Relaxed crystal structures

CsHgBr3 (P63/mmc), relaxed in r2SCAN+rVV10:
{"group": "P6_3/mmc", "cell": {"a": 7.663, "c": 6.738}, "sites": [["Cs", "2d", "1/3", "2/3", 0.75], ["Hg", "2a", 0, 0, 0], ["Br", "6h", 0.1705, 0.341, 0.25]]}

TlHgBr3 (Pnma), relaxed in r2SCAN+rVV10:
{"group": "Pnma", "cell": {"a": 9.379, "b": 4.45, "c": 14.649}, "sites": [["Tl", "4c", 0.4423, 0.25, 0.831], ["Hg", "4c", 0.172, 0.25, 0.0494], ["Br", "4c", 0.2803, 0.25, 0.2106], ["Br", "4c", 0.1547, 0.25, 0.485], ["Br", "4c", 0.0394, 0.25, 0.893]]}

TlPbBr3 (R-3), relaxed in r2SCAN+rVV10:
{"group": "R-3", "cell": {"a": 7.948, "c": 20.657}, "sites": [["Tl", "6c", 0, 0, 0.3666], ["Pb", "6c", 0, 0, 0.1596], ["Br", "18f", 0.3149, 0.0486, 0.2524]]}

AgPbBr3 (R-3), relaxed in r2SCAN+rVV10:
{"group": "R-3", "cell": {"a": 7.374, "c": 19.866}, "sites": [["Ag", "6c", 0, 0, 0.3446], ["Pb", "6c", 0, 0, 0.1537], ["Br", "18f", 0.3063, -0.0126, 0.2546]]}

AgHgBr3 (Cc), relaxed in r2SCAN+rVV10:
{"group": "Cc", "cell": {"a": 12.887, "b": 7.354, "c": 7.71, "beta": 125.31}, "sites": [["Ag", "4a", 0.333, 0.0914, 0], ["Hg", "4a", 0.6758, 0.1032, -0.0188], ["Br", "4a", 0.1544, 0.0553, 0.5303], ["Br", "4a", 0.5049, 0.1027, 0.4792], ["Br", "4a", 0.8496, 0.048, 0.4621]]}

HgAuBr3 (Cc), relaxed in r2SCAN+rVV10:
{"group": "Cc", "cell": {"a": 12.144, "b": 7.676, "c": 7.346, "beta": 119.53}, "sites": [["Au", "4a", 0.333, -0.0555, 0], ["Hg", "4a", 0.7184, 0.1257, 0.0096], ["Br", "4a", 0.1256, 0.0592, 0.4794], ["Br", "4a", 0.5345, 0.1114, 0.5181], ["Br", "4a", 0.8338, 0.1382, 0.4748]]}

AgHgBr3 (Cc), relaxed in r2SCAN:
{"group": "Cc", "cell": {"a": 12.967, "b": 7.584, "c": 7.855, "beta": 124.92}, "sites": [["Ag", "4a", 0.333, 0.0865, 0], ["Hg", "4a", 0.6771, 0.097, 0.0007], ["Br", "4a", 0.1585, 0.0677, 0.5314], ["Br", "4a", 0.5032, 0.1036, 0.4801], ["Br", "4a", 0.8439, 0.0593, 0.47]]}

AgHgBr3 (Cm), relaxed in r2SCAN+rVV10:
{"group": "Cm", "cell": {"a": 6.428, "b": 6.01, "c": 8.003, "beta": 111.74}, "sites": [["Ag", "2a", 0, 0, 0], ["Hg", "2a", 0.3445, 0, 0.6074], ["Br", "2a", 0.3579, 0, 0.2961], ["Br", "2a", 0.564, 0, 0.9556], ["Br", "2a", 0.933, 0, 0.6401]]}
